Relaxed point defects in Zn2MgTeSe2 (Cmc21)

Each is one defect in a periodic cell, named by the atoms that it adds and removes. Nearby atoms may have rearranged, and its site needn't be the most stable one. Unless it was free, the lattice is the bulk crystal's, which may come from another functional.

One Se vacancy (Mg8Se15Te8Zn16, charge +2), relaxed in r2SCAN+rVV10:
47
Lattice="0 -7.1944 6.7592 0 -7.1944 -6.7592 12.6123 0 0" pbc="T T T"
Se 4.128 -9.607 -4.298
Se 8.535 -9.638 -4.307
Se 10.263 -6.095 -4.335
Te 6.255 -5.89 -4.273
Te 12.583 -9.388 -4.235
Mg 6.349 -8.568 -3.534
Mg 12.126 -4.697 -3.476
Zn 8.462 -4.719 -3.388
Zn 10.326 -8.323 -3.324
Zn 2.199 -8.875 -3.155
Zn 4.545 -4.418 -3.123
Se 4.127 -11.918 -0.967
Se 8.55 -11.939 -0.926
Se 10.363 -8.348 -0.9
Se 8.542 -4.757 -0.937
Te 6.332 -1.359 -0.858
Se 2.234 -1.214 -0.918
Se 10.375 -1.184 -0.931
Te 12.564 -12.108 -0.772
Te 6.323 -8.544 -0.794
Se 2.242 -8.365 -0.836
Te 0.021 -4.964 -0.833
Se 4.112 -4.741 -0.817
Zn 2.205 -13.253 -0.673
Mg 6.338 -13.047 -0.305
Mg 12.591 -2.237 -0.255
Mg 12.58 -9.387 -0.215
Mg 6.36 -5.852 -0.187
Zn 10.321 -13.332 -0.031
Zn 4.124 -9.681 0.009
Zn 8.541 -9.696 0.026
Zn 2.234 -6.064 0.024
Zn 10.363 -6.084 0.007
Zn 8.535 -2.502 0.001
Zn 4.14 -2.433 0.018
Se 4.073 -9.611 2.463
Se 8.541 -9.65 2.47
Te -0.001 -9.356 2.536
Se 2.224 -6.004 2.489
Se 10.38 -6.02 2.457
Te 6.35 -5.846 2.551
Mg 6.337 -8.528 3.127
Mg 12.575 -4.929 3.169
Zn 4.151 -4.716 3.31
Zn 2.239 -8.294 3.386
Zn 10.34 -8.272 3.382
Zn 8.557 -4.689 3.385

One Se vacancy (Mg8Se15Te8Zn16, charge -2), relaxed in r2SCAN+rVV10:
47
Lattice="0 -7.1944 6.7592 0 -7.1944 -6.7592 12.6123 0 0" pbc="T T T"
Se 8.597 -9.668 -4.322
Se 10.481 -5.997 -4.349
Se 4.098 -9.587 -4.241
Te 0.247 -9.198 -4.238
Te 6.341 -5.86 -4.199
Mg 0.443 -5.224 -4.011
Mg 6.363 -8.572 -3.611
Zn 10.507 -8.312 -3.489
Zn 8.602 -4.723 -3.434
Zn 3.761 -5.417 -3.27
Zn 2.734 -7.634 -3.238
Te 12.444 -12.035 -1.045
Se 10.361 -8.338 -0.992
Te 0.078 -4.948 -1.029
Se 8.431 -11.951 -0.942
Se 8.526 -4.745 -0.947
Se 10.4 -1.148 -0.949
Se 2.22 -0.996 -0.852
Se 3.919 -11.989 -0.816
Te 6.241 -8.54 -0.805
Se 2.22 -8.36 -0.813
Se 4.066 -4.715 -0.821
Te 6.279 -1.34 -0.844
Mg 0.065 -2.225 -0.261
Mg 6.182 -13.01 -0.214
Mg 12.58 -9.417 -0.235
Mg 6.279 -5.814 -0.203
Zn 10.354 -13.223 -0.056
Zn 10.453 -6.045 -0.123
Zn 8.507 -9.651 -0.04
Zn 8.53 -2.455 -0.041
Zn 3.997 -2.429 0.048
Zn 4.002 -9.743 0.135
Zn 2.239 -6.087 0.084
Zn 1.874 -13.09 0.585
Se 8.51 -9.613 2.441
Se 10.431 -6.034 2.361
Te 0.008 -9.543 2.542
Se 2.205 -6.039 2.53
Se 3.966 -9.917 2.589
Te 6.249 -5.909 2.583
Mg 0.004 -4.762 3.004
Mg 6.175 -8.693 3.136
Zn 10.436 -8.333 3.331
Zn 8.537 -4.781 3.336
Zn 2.227 -8.367 3.443
Zn 4.03 -4.666 3.49

One Se vacancy (Mg8Se15Te8Zn16, charge -1, atomic moments summing to 0.5 μB), relaxed in r2SCAN+rVV10:
47
Lattice="0 -7.1944 6.7592 0 -7.1944 -6.7592 12.6123 0 0" pbc="T T T"
Se 8.592 -9.673 -4.311
Se 10.461 -6.007 -4.324
Se 4.062 -9.536 -4.248
Te 0.205 -9.229 -4.199
Te 6.291 -5.875 -4.191
Mg 0.377 -5.196 -3.939
Mg 6.358 -8.587 -3.605
Zn 10.467 -8.313 -3.443
Zn 2.564 -7.62 -3.401
Zn 3.718 -5.297 -3.378
Zn 8.569 -4.719 -3.402
Se 10.379 -8.343 -0.954
Te 0.053 -4.951 -1.007
Te 12.52 -12.064 -0.883
Se 8.467 -11.958 -0.936
Se 2.256 -8.305 -0.911
Se 8.527 -4.761 -0.924
Se 4.048 -4.729 -0.888
Te 6.287 -1.351 -0.851
Se 10.404 -1.16 -0.942
Se 2.221 -1.049 -0.851
Se 3.961 -11.973 -0.821
Te 6.267 -8.553 -0.802
Mg 6.227 -13.03 -0.21
Mg 0.021 -9.363 -0.242
Mg 6.266 -5.822 -0.219
Mg 0.037 -2.248 -0.228
Zn 10.446 -6.05 -0.064
Zn 10.338 -13.258 -0.027
Zn 8.529 -9.668 -0.021
Zn 4.037 -2.452 0.045
Zn 8.533 -2.47 -0.027
Zn 4.015 -9.695 0.095
Zn 2.23 -6.066 0.069
Zn 2.031 -13.191 0.368
Se 10.456 -6.03 2.423
Se 8.515 -9.622 2.453
Te 0.031 -9.546 2.537
Se 2.21 -6.033 2.523
Se 3.961 -9.891 2.551
Te 6.231 -5.876 2.575
Mg 6.184 -8.672 3.126
Mg 0.031 -4.799 3.119
Zn 10.436 -8.344 3.339
Zn 8.531 -4.784 3.34
Zn 2.229 -8.348 3.422
Zn 4.011 -4.637 3.467

One Te vacancy (Mg8Se16Te7Zn16, charge +2), relaxed in r2SCAN+rVV10:
47
Lattice="0 -7.1944 6.7592 0 -7.1944 -6.7592 12.6123 0 0" pbc="T T T"
Mg 0 -4.962 -4.446
Se 4.088 -9.64 -4.267
Se 8.522 -9.64 -4.265
Te 0.001 -9.511 -4.257
Se 2.255 -6.08 -4.278
Se 10.357 -6.079 -4.281
Te 6.306 -5.858 -4.216
Mg 6.304 -8.548 -3.582
Zn 2.219 -8.356 -3.4
Zn 10.393 -8.355 -3.405
Zn 4.098 -4.717 -3.418
Zn 8.516 -4.718 -3.418
Se 4.11 -11.924 -0.934
Se 8.502 -11.925 -0.934
Se 2.183 -8.379 -0.924
Se 10.435 -8.379 -0.93
Se 4.036 -4.705 -0.947
Se 8.576 -4.704 -0.946
Te 6.306 -1.359 -0.854
Se 2.312 -1.14 -0.925
Se 10.3 -1.142 -0.928
Te 6.311 -8.489 -0.823
Te -0.001 -12.15 -0.743
Mg 6.306 -5.761 -0.29
Mg 6.305 -13.046 -0.225
Mg -0.001 -1.664 -0.136
Zn 2.356 -13.278 0.016
Zn 10.255 -13.282 0.013
Zn 4.106 -9.674 -0.012
Zn 8.517 -9.676 -0.01
Mg 0.001 -9.406 -0.05
Zn 2.706 -6.328 0.144
Zn 9.903 -6.331 0.141
Zn 4.127 -2.466 0.067
Zn 8.485 -2.465 0.068
Se 4.081 -9.646 2.443
Se 8.528 -9.647 2.445
Se 2.231 -6.032 2.468
Se 10.381 -6.034 2.465
Te 6.307 -5.859 2.492
Te 0 -9.46 2.736
Mg 6.304 -8.561 3.134
Mg 12.611 -4.989 3.18
Zn 2.293 -8.31 3.38
Zn 10.318 -8.313 3.377
Zn 4.127 -4.71 3.379
Zn 8.488 -4.711 3.379

One Te vacancy (Mg8Se16Te7Zn16, charge -2), relaxed in r2SCAN+rVV10:
47
Lattice="0 -7.1944 6.7592 0 -7.1944 -6.7592 12.6123 0 0" pbc="T T T"
Te 12.605 -9.584 -4.363
Se 4.074 -9.658 -4.3
Se 8.535 -9.661 -4.307
Te 6.304 -5.854 -4.31
Se 2.109 -6.039 -4.163
Se 10.481 -6.048 -4.183
Mg 6.305 -8.561 -3.625
Zn 2.164 -8.387 -3.371
Zn 10.437 -8.389 -3.375
Zn 4.073 -4.725 -3.4
Zn 8.536 -4.723 -3.396
Mg 12.588 -5.092 -2.752
Se 4.247 -4.705 -0.964
Se 8.378 -4.708 -0.955
Se 8.644 -11.963 -0.911
Se 3.961 -11.939 -0.894
Se 2.115 -8.171 -0.915
Se 10.479 -8.207 -0.917
Se 2.123 -1.254 -0.86
Se 10.517 -1.279 -0.871
Te 6.312 -1.243 -0.857
Te 12.604 -12.127 -0.786
Te 6.307 -8.602 -0.842
Zn 10.784 -5.443 -0.527
Zn 1.834 -5.353 -0.438
Mg 0.033 -3.051 -0.391
Mg 6.3 -12.904 -0.335
Mg 6.308 -5.901 -0.162
Mg 0 -9.412 -0.101
Zn 8.533 -2.448 -0.051
Zn 3.926 -9.587 -0.045
Zn 8.675 -9.625 -0.046
Zn 4.096 -2.451 -0.045
Zn 2.134 -13.361 0.107
Zn 10.466 -13.382 0.094
Se 2.173 -6.063 2.32
Se 10.452 -6.066 2.299
Se 4.04 -9.618 2.442
Se 8.574 -9.62 2.44
Te 6.306 -5.845 2.612
Te 0.005 -9.65 2.735
Mg 6.307 -8.588 3.121
Mg 0.002 -5.045 3.211
Zn 2.174 -8.265 3.424
Zn 10.447 -8.266 3.412
Zn 3.949 -4.772 3.373
Zn 8.672 -4.777 3.355

One Te vacancy (Mg8Se16Te7Zn16, charge +1, atomic moments summing to 0.3 μB), relaxed in r2SCAN+rVV10:
47
Lattice="0 -7.1944 6.7592 0 -7.1944 -6.7592 12.6123 0 0" pbc="T T T"
Mg 12.593 -4.98 -4.415
Se 4.083 -9.641 -4.27
Se 8.528 -9.625 -4.285
Te 12.607 -9.504 -4.281
Se 2.25 -6.083 -4.259
Se 10.33 -6.078 -4.286
Te 6.305 -5.828 -4.213
Mg 6.307 -8.537 -3.6
Zn 2.198 -8.367 -3.4
Zn 10.408 -8.357 -3.376
Zn 4.081 -4.707 -3.391
Zn 8.524 -4.68 -3.379
Se 4.06 -11.966 -0.911
Se 8.549 -11.887 -0.925
Se 2.177 -8.357 -0.918
Se 10.435 -8.24 -0.91
Se 4.055 -4.72 -0.915
Se 8.574 -4.698 -0.924
Se 2.141 -1.236 -0.88
Se 10.368 -1.165 -0.913
Te 6.286 -8.518 -0.833
Te 6.268 -1.315 -0.84
Te 0.007 -12.118 -0.722
Mg 6.339 -5.799 -0.256
Mg 12.513 -2.468 -0.313
Mg 6.323 -12.991 -0.231
Mg 12.576 -9.372 -0.1
Zn 2.276 -13.353 0.029
Zn 10.307 -13.296 0.004
Zn 4.071 -9.69 -0.006
Zn 8.554 -9.594 -0.014
Zn 10.462 -5.942 -0.007
Zn 4.065 -2.443 0.041
Zn 8.489 -2.435 0.018
Zn 2.576 -6.256 0.144
Se 8.523 -9.617 2.445
Se 4.067 -9.636 2.457
Se 2.215 -6.048 2.507
Se 10.411 -6.022 2.455
Te 6.319 -5.841 2.523
Te 12.591 -9.463 2.69
Mg 6.296 -8.545 3.147
Mg 12.598 -4.958 3.21
Zn 2.253 -8.338 3.429
Zn 10.317 -8.285 3.393
Zn 4.111 -4.714 3.392
Zn 8.54 -4.7 3.374

One Te vacancy (Mg8Se16Te7Zn16, charge -1, atomic moments summing to 0.5 μB), relaxed in r2SCAN+rVV10:
47
Lattice="0 -7.1944 6.7592 0 -7.1944 -6.7592 12.6123 0 0" pbc="T T T"
Te 0.001 -9.558 -4.359
Se 4.074 -9.634 -4.307
Se 8.54 -9.638 -4.309
Te 6.305 -5.833 -4.279
Se 2.123 -6.03 -4.174
Se 10.474 -6.041 -4.192
Mg 6.307 -8.545 -3.624
Zn 2.172 -8.371 -3.382
Zn 10.44 -8.376 -3.385
Zn 4.068 -4.71 -3.385
Zn 8.544 -4.712 -3.386
Mg 12.592 -5.111 -2.85
Se 8.625 -11.956 -0.926
Se 3.982 -11.931 -0.921
Se 2.113 -8.207 -0.911
Se 10.485 -8.249 -0.913
Se 4.108 -4.729 -0.933
Se 8.512 -4.733 -0.933
Te 6.313 -1.274 -0.862
Se 2.145 -1.211 -0.886
Se 10.495 -1.245 -0.895
Te 12.607 -12.123 -0.798
Te 6.304 -8.555 -0.847
Mg 0.038 -2.829 -0.4
Mg 6.3 -12.928 -0.311
Zn 1.816 -5.65 -0.296
Zn 10.789 -5.716 -0.339
Mg 6.308 -5.836 -0.208
Mg 0.004 -9.442 -0.091
Zn 3.974 -9.597 -0.038
Zn 8.621 -9.629 -0.04
Zn 8.541 -2.452 -0.044
Zn 4.085 -2.45 -0.042
Zn 2.148 -13.312 0.096
Zn 10.459 -13.346 0.078
Se 10.452 -6.057 2.305
Se 2.161 -6.049 2.315
Se 4.046 -9.615 2.44
Se 8.562 -9.619 2.438
Te 6.305 -5.832 2.575
Te 0.004 -9.649 2.736
Mg 6.305 -8.565 3.113
Mg 12.609 -5.012 3.205
Zn 3.98 -4.744 3.341
Zn 8.636 -4.749 3.337
Zn 2.184 -8.277 3.391
Zn 10.433 -8.284 3.382

One Te vacancy (Mg8Se16Te7Zn16, charge -3, atomic moments summing to 0.4 μB), loosely relaxed in r2SCAN+rVV10:
47
Lattice="0 -7.1944 6.7592 0 -7.1944 -6.7592 12.6123 0 0" pbc="T T T"
Se 4.069 -9.655 -4.304
Se 8.545 -9.659 -4.301
Te 0.001 -9.494 -4.269
Te 6.304 -5.869 -4.308
Se 2.155 -6.036 -4.229
Se 10.444 -6.045 -4.24
Mg 6.307 -8.58 -3.627
Zn 4.076 -4.732 -3.4
Zn 8.532 -4.731 -3.399
Zn 2.182 -8.34 -3.326
Zn 10.432 -8.342 -3.327
Mg 12.599 -5.169 -2.808
Se 4.203 -4.723 -0.963
Se 8.412 -4.733 -0.959
Se 8.621 -11.954 -0.91
Se 3.986 -11.937 -0.91
Se 2.135 -8.178 -0.877
Se 10.464 -8.19 -0.879
Se 2.1 -1.277 -0.858
Te 6.314 -1.255 -0.852
Se 10.521 -1.288 -0.873
Te 12.61 -12.142 -0.832
Te 6.303 -8.59 -0.844
Zn 10.925 -5.337 -0.485
Zn 1.692 -5.292 -0.446
Mg 6.299 -12.922 -0.329
Mg 0.002 -3.099 -0.266
Mg 6.303 -5.872 -0.193
Mg 12.609 -9.424 -0.143
Zn 4.075 -2.464 -0.054
Zn 8.552 -2.473 -0.051
Zn 3.936 -9.593 -0.027
Zn 8.671 -9.615 -0.036
Zn 2.16 -13.372 0.066
Zn 10.452 -13.384 0.059
Se 2.178 -6.087 2.341
Se 10.441 -6.085 2.33
Se 8.555 -9.627 2.448
Se 4.058 -9.625 2.454
Te 6.307 -5.844 2.591
Te 0.007 -9.672 2.691
Mg 6.309 -8.579 3.127
Mg 0.002 -5.003 3.135
Zn 2.161 -8.282 3.434
Zn 10.459 -8.286 3.413
Zn 3.945 -4.774 3.36
Zn 8.672 -4.78 3.36

One Mg vacancy (Mg7Se16Te8Zn16, charge -2), relaxed in r2SCAN+rVV10:
47
Lattice="0 -7.1944 6.7592 0 -7.1944 -6.7592 12.6123 0 0" pbc="T T T"
Se 4.067 -9.626 -4.29
Se 8.541 -9.626 -4.288
Se 10.506 -5.975 -4.255
Te -0.001 -9.445 -4.242
Se 2.099 -5.973 -4.248
Te 6.302 -5.834 -4.196
Mg 6.304 -8.55 -3.623
Zn 2.208 -8.217 -3.403
Zn 10.404 -8.217 -3.407
Zn 3.99 -4.762 -3.424
Zn 8.618 -4.764 -3.423
Te -0.001 -4.969 -1.008
Te 12.604 -12.141 -0.874
Se 4.066 -11.962 -0.907
Se 8.535 -11.961 -0.908
Se 2.214 -8.355 -0.908
Se 10.394 -8.357 -0.913
Se 4.071 -4.762 -0.922
Se 8.537 -4.765 -0.921
Se 10.39 -1.153 -0.918
Se 2.216 -1.148 -0.917
Te 6.303 -8.545 -0.836
Te 6.303 -1.345 -0.83
Mg 12.61 -2.334 -0.266
Mg 6.3 -13.019 -0.209
Mg 6.302 -5.821 -0.239
Mg 12.609 -9.45 -0.125
Zn 4.053 -9.677 0.012
Zn 8.556 -9.676 0.012
Zn 2.125 -6.036 -0.017
Zn 10.485 -6.04 -0.022
Zn 4.05 -2.489 -0.007
Zn 8.557 -2.491 -0.005
Zn 2.191 -13.28 0.106
Zn 10.405 -13.287 0.1
Se 4.068 -9.627 2.473
Se 8.539 -9.628 2.475
Se 2.23 -6.043 2.458
Se 10.376 -6.045 2.454
Te 6.303 -5.847 2.547
Te 12.61 -9.622 2.603
Mg 6.303 -8.575 3.148
Mg 12.608 -4.95 3.114
Zn 2.109 -8.341 3.345
Zn 10.499 -8.342 3.344
Zn 4.059 -4.709 3.386
Zn 8.549 -4.71 3.385

One Mg vacancy (Mg7Se16Te8Zn16, charge -1, atomic moments summing to 0.6 μB), relaxed in r2SCAN+rVV10:
47
Lattice="0 -7.1944 6.7592 0 -7.1944 -6.7592 12.6123 0 0" pbc="T T T"
Se 4.05 -9.632 -4.296
Se 8.549 -9.644 -4.285
Te 12.604 -9.451 -4.244
Se 2.089 -5.962 -4.242
Se 10.519 -5.967 -4.21
Te 6.302 -5.846 -4.216
Mg 6.299 -8.563 -3.638
Zn 2.2 -8.218 -3.418
Zn 10.391 -8.227 -3.408
Zn 4 -4.765 -3.442
Zn 8.597 -4.773 -3.423
Te 12.608 -4.862 -1.011
Se 4.059 -11.955 -0.928
Se 8.551 -11.96 -0.909
Te 6.31 -8.544 -0.854
Se 2.191 -8.369 -0.915
Se 10.423 -8.371 -0.905
Se 4.086 -4.754 -0.945
Se 8.524 -4.761 -0.928
Se 2.249 -1.132 -0.92
Se 10.363 -1.126 -0.893
Te 0 -12.176 -0.844
Te 6.308 -1.342 -0.83
Mg 6.302 -13.012 -0.229
Mg 6.302 -5.836 -0.229
Mg 0.002 -2.205 -0.247
Mg 0.002 -9.522 -0.119
Zn 2.193 -6.057 -0.09
Zn 10.43 -6.054 -0.066
Zn 4.07 -9.675 -0.007
Zn 8.552 -9.676 0.005
Zn 4.071 -2.486 -0.006
Zn 8.543 -2.492 0.004
Zn 2.228 -13.276 0.114
Zn 10.395 -13.264 0.145
Se 10.411 -6.072 2.421
Se 2.183 -6.047 2.395
Se 4.07 -9.632 2.455
Se 8.534 -9.64 2.47
Te 6.297 -5.852 2.554
Te 12.609 -9.649 2.709
Mg 6.301 -8.573 3.153
Mg 12.599 -4.941 3.166
Zn 10.426 -8.354 3.398
Zn 2.169 -8.332 3.362
Zn 4.033 -4.716 3.366
Zn 8.559 -4.73 3.387

One Zn vacancy (Mg8Se16Te8Zn15, charge -2), relaxed in r2SCAN+rVV10:
47
Lattice="0 -7.1944 6.7592 0 -7.1944 -6.7592 12.6123 0 0" pbc="T T T"
Se 2.262 -6.057 -4.383
Se 4.06 -9.642 -4.301
Se 8.533 -9.627 -4.302
Se 10.396 -6.031 -4.312
Te 0.02 -9.47 -4.217
Te 6.306 -5.83 -4.217
Mg 0.091 -5.003 -3.671
Mg 6.278 -8.548 -3.641
Zn 10.42 -8.311 -3.401
Zn 2.237 -8.21 -3.359
Zn 3.981 -4.763 -3.358
Zn 8.543 -4.722 -3.395
Se 3.977 -11.984 -0.897
Se 8.475 -11.951 -0.915
Te 6.302 -8.514 -0.855
Se 2.217 -8.364 -0.893
Se 10.397 -8.349 -0.923
Te 0.01 -4.921 -0.866
Se 4.079 -4.766 -0.889
Se 8.554 -4.753 -0.914
Se 2.241 -1.065 -0.909
Se 10.402 -1.147 -0.909
Te 6.293 -1.343 -0.819
Te 0.085 -12.218 -0.75
Mg 6.187 -12.98 -0.256
Mg 12.607 -9.541 -0.275
Mg 0.091 -2.189 -0.259
Mg 6.31 -5.815 -0.234
Zn 10.43 -13.189 -0.064
Zn 4.081 -9.76 -0.038
Zn 8.527 -9.665 -0.024
Zn 2.211 -6.093 0.027
Zn 10.434 -6.069 0.006
Zn 3.964 -2.459 -0.034
Zn 8.537 -2.456 -0.021
Se 4.085 -9.66 2.455
Se 8.533 -9.62 2.458
Te 12.609 -9.456 2.517
Se 2.232 -6.048 2.476
Se 10.412 -6.025 2.475
Te 6.312 -5.853 2.535
Mg 6.282 -8.567 3.168
Mg 0.03 -4.961 3.293
Zn 10.413 -8.315 3.388
Zn 8.537 -4.715 3.38
Zn 2.24 -8.348 3.452
Zn 4.077 -4.688 3.473

One Zn vacancy (Mg8Se16Te8Zn15, charge -1, atomic moments summing to 0.6 μB), relaxed in r2SCAN+rVV10:
47
Lattice="0 -7.1944 6.7592 0 -7.1944 -6.7592 12.6123 0 0" pbc="T T T"
Se 2.224 -6.044 -4.431
Se 4.049 -9.624 -4.305
Se 8.521 -9.628 -4.297
Se 10.406 -6.036 -4.29
Te 0.007 -9.484 -4.162
Te 6.287 -5.824 -4.221
Mg 6.273 -8.539 -3.637
Mg 0.081 -5.01 -3.599
Zn 10.389 -8.316 -3.387
Zn 2.229 -8.2 -3.379
Zn 3.958 -4.756 -3.387
Zn 8.531 -4.724 -3.395
Se 3.969 -11.978 -0.894
Se 8.552 -11.957 -0.913
Te 6.323 -8.505 -0.851
Se 10.433 -8.387 -0.913
Se 2.265 -8.332 -0.915
Se 8.549 -4.767 -0.917
Se 4.054 -4.692 -0.913
Se 10.392 -1.183 -0.91
Se 2.163 -1.033 -0.921
Te 0.112 -12.254 -0.809
Te 0.003 -4.944 -0.821
Te 6.292 -1.321 -0.826
Mg 6.221 -12.961 -0.256
Mg 0.077 -9.485 -0.235
Mg 6.283 -5.79 -0.244
Mg 0.051 -2.228 -0.215
Zn 10.435 -13.28 -0.011
Zn 4.112 -9.745 -0.039
Zn 8.54 -9.667 -0.013
Zn 2.243 -6.064 0.021
Zn 10.413 -6.097 0.007
Zn 8.521 -2.482 -0.007
Zn 3.978 -2.381 -0.016
Se 4.073 -9.652 2.453
Se 8.517 -9.628 2.46
Te 12.605 -9.478 2.53
Se 2.277 -6.057 2.462
Se 10.399 -6.047 2.479
Te 6.308 -5.836 2.533
Mg 6.273 -8.556 3.161
Mg 0.053 -5.021 3.169
Zn 2.225 -8.343 3.427
Zn 10.394 -8.339 3.38
Zn 8.537 -4.714 3.376
Zn 4.095 -4.672 3.474

One interstitial Se atom (Mg8Se17Te8Zn16, charge -2), loosely relaxed in r2SCAN+rVV10:
49
Lattice="0 -7.1944 6.7592 0 -7.1944 -6.7592 12.6123 0 0" pbc="T T T"
Se 4.61 -7.422 -5.516
Se 8.344 -9.558 -4.277
Se 10.33 -5.993 -4.318
Te 12.524 -9.39 -4.18
Se 2.049 -5.963 -4.125
Te 6.545 -5.514 -3.85
Mg 5.974 -8.501 -3.707
Mg 12.47 -4.924 -3.496
Zn 2.293 -8.345 -3.427
Zn 10.25 -8.264 -3.42
Zn 4.059 -4.705 -3.36
Zn 8.738 -4.426 -3.23
Te 6.49 -1.522 -1.263
Se 10.389 -8.331 -0.956
Se 2.135 -1.226 -1.003
Se 4.166 -11.971 -0.886
Se 8.45 -11.991 -0.912
Te 6.284 -8.526 -0.895
Se 2.212 -8.324 -0.937
Se 4.051 -4.667 -0.887
Se 10.425 -1.086 -0.886
Te 0.137 -12.166 -0.784
Se 8.731 -4.705 -0.791
Te 0.025 -4.937 -0.748
Mg 6.361 -5.732 -0.551
Mg -0.001 -9.46 -0.305
Mg 12.593 -2.229 -0.18
Zn 4.043 -9.692 -0.089
Zn 8.536 -9.691 -0.101
Mg 6.301 -13.268 -0.021
Zn 10.44 -13.154 -0.042
Zn 2.296 -6.067 0.017
Zn 8.542 -2.411 0.019
Zn 10.469 -6.112 0.11
Zn 4.161 -2.327 0.086
Zn 2.51 -13.448 0.19
Se 8.694 -9.501 2.338
Te 6.298 -5.889 2.339
Se 4.008 -9.658 2.374
Te 12.503 -9.478 2.476
Se 2.124 -6.191 2.462
Se 10.397 -5.908 2.547
Se 3.855 -2.904 2.631
Mg 6.34 -8.631 2.798
Mg 0.045 -4.893 3.221
Zn 2.116 -8.446 3.334
Zn 10.432 -8.169 3.418
Zn 8.387 -4.689 3.368
Zn 4.042 -5.082 3.485

One interstitial Se atom (Mg8Se17Te8Zn16, charge -1, atomic moments summing to 0.6 μB), relaxed in r2SCAN+rVV10:
49
Lattice="0 -7.1944 6.7592 0 -7.1944 -6.7592 12.6123 0 0" pbc="T T T"
Se 5.493 -7.261 -5.78
Se 8.433 -9.575 -4.277
Se 10.343 -6.033 -4.281
Se 3.995 -9.741 -4.157
Te 12.563 -9.428 -4.193
Se 2.24 -6.03 -4.204
Mg 6.196 -8.415 -3.615
Mg 12.591 -5.007 -3.613
Te 6.323 -5.538 -3.501
Zn 10.323 -8.304 -3.385
Zn 2.209 -8.326 -3.337
Zn 3.934 -4.559 -3.154
Zn 8.701 -4.574 -3.199
Te 6.415 -1.893 -1.444
Se 4.066 -11.943 -0.968
Se 8.485 -12.02 -0.942
Se 10.379 -8.396 -0.926
Se 2.168 -8.33 -0.882
Se 2.201 -1.145 -0.873
Se 10.394 -1.147 -0.867
Te 12.574 -4.958 -0.839
Te 0.033 -12.149 -0.726
Te 6.278 -8.555 -0.71
Se 8.695 -4.787 -0.741
Se 3.91 -4.623 -0.7
Mg 6.258 -5.709 -0.576
Mg 12.589 -9.448 -0.177
Mg 12.61 -2.26 -0.202
Zn 8.543 -9.751 -0.051
Zn 10.374 -13.255 0.014
Zn 3.987 -9.713 -0.04
Zn 8.515 -2.461 0.019
Zn 2.369 -13.303 0.102
Zn 10.461 -6.169 0.096
Zn 2.154 -6.064 0.057
Zn 4.213 -2.197 0.128
Se 3.928 -9.618 2.412
Se 8.67 -9.627 2.39
Se 2.082 -6.085 2.505
Se 10.388 -6.008 2.536
Te 6.25 -5.832 2.499
Te 12.565 -9.478 2.593
Mg 6.301 -8.63 2.558
Mg 12.57 -4.903 3.282
Zn 8.493 -4.669 3.35
Zn 2.147 -8.321 3.44
Zn 10.397 -8.266 3.441
Zn 3.919 -4.786 3.381
Mg 6.286 -6.191 5.626

One interstitial Mg atom (Mg9Se16Te8Zn16, charge +2), relaxed in r2SCAN+rVV10:
49
Lattice="0 -7.1944 6.7592 0 -7.1944 -6.7592 12.6123 0 0" pbc="T T T"
Mg 4.213 -7.238 -5.736
Se 4.106 -9.564 -4.305
Se 8.573 -9.604 -4.29
Se 2.263 -6.046 -4.323
Se 10.386 -6.019 -4.296
Te 6.301 -5.862 -4.318
Te 12.599 -9.416 -4.244
Mg 12.593 -4.923 -3.607
Mg 6.399 -8.57 -3.503
Zn 10.405 -8.281 -3.353
Zn 4.121 -4.67 -3.375
Zn 2.153 -8.355 -3.314
Zn 8.626 -4.651 -3.35
Se 4.066 -11.966 -0.852
Te 12.494 -12.025 -0.892
Se 8.663 -11.844 -0.942
Se 2.231 -8.368 -0.887
Se 10.378 -8.278 -0.91
Se 4.1 -4.861 -0.941
Se 8.497 -4.703 -0.92
Se 10.364 -1.138 -0.924
Te 6.305 -8.539 -0.775
Te 0.024 -4.915 -0.848
Te 6.254 -1.297 -0.795
Se 2.275 -1.097 -0.845
Mg 6.466 -12.878 -0.439
Mg 12.581 -9.339 -0.168
Mg 6.341 -5.845 -0.158
Mg 12.599 -2.206 -0.245
Zn 1.987 -13.102 -0.082
Zn 4.057 -2.671 -0.06
Zn 10.377 -13.293 0.019
Zn 8.57 -9.608 0.039
Zn 2.197 -6.1 0.01
Zn 10.379 -6.01 -0.021
Zn 8.546 -2.448 0.036
Zn 4.082 -9.654 0.059
Se 10.389 -6.038 2.43
Se 4.072 -9.607 2.51
Se 8.515 -9.61 2.491
Se 2.237 -6.005 2.472
Te 0.023 -9.414 2.595
Te 6.331 -5.783 2.614
Mg 6.294 -8.509 3.149
Mg 12.597 -4.934 3.087
Zn 2.237 -8.262 3.41
Zn 10.382 -8.289 3.382
Zn 4.077 -4.751 3.419
Zn 8.624 -4.668 3.367

One interstitial Mg atom (Mg9Se16Te8Zn16, charge +1, atomic moments summing to 0.4 μB), loosely relaxed in r2SCAN+rVV10:
49
Lattice="0 -7.1944 6.7592 0 -7.1944 -6.7592 12.6123 0 0" pbc="T T T"
Mg 4.199 -7.214 -5.685
Se 4.105 -9.569 -4.326
Se 8.565 -9.606 -4.284
Se 2.199 -6.018 -4.275
Se 10.379 -6.011 -4.291
Te 6.358 -5.829 -4.265
Te 12.607 -9.417 -4.235
Mg 12.56 -4.907 -3.569
Mg 6.38 -8.552 -3.532
Zn 10.4 -8.274 -3.367
Zn 4.121 -4.686 -3.384
Zn 2.172 -8.34 -3.323
Zn 8.59 -4.645 -3.327
Se 4.06 -11.983 -0.87
Te 12.517 -12.043 -0.887
Se 8.608 -11.865 -0.932
Se 2.23 -8.361 -0.892
Se 10.385 -8.276 -0.919
Se 4.098 -4.832 -0.942
Se 8.525 -4.714 -0.882
Se 2.234 -1.111 -0.896
Se 10.375 -1.123 -0.908
Te 6.303 -8.532 -0.793
Te 0.015 -4.914 -0.816
Te 6.311 -1.331 -0.846
Mg 6.419 -12.943 -0.354
Mg 12.585 -9.353 -0.193
Mg 6.339 -5.835 -0.168
Mg 12.598 -2.205 -0.24
Zn 2.021 -13.14 -0.06
Zn 4.08 -2.605 -0.09
Zn 10.371 -13.263 0.026
Zn 4.081 -9.682 0.016
Zn 8.568 -9.609 0.016
Zn 2.211 -6.092 0.009
Zn 10.382 -6.021 0.016
Zn 8.553 -2.452 0.031
Se 4.085 -9.621 2.477
Se 8.545 -9.598 2.467
Se 2.245 -6.023 2.462
Se 10.402 -6.021 2.463
Te 0.002 -9.415 2.57
Te 6.33 -5.806 2.591
Mg 6.318 -8.527 3.122
Mg 0.014 -4.935 3.095
Zn 2.232 -8.289 3.376
Zn 10.382 -8.277 3.394
Zn 4.081 -4.712 3.417
Zn 8.591 -4.68 3.375
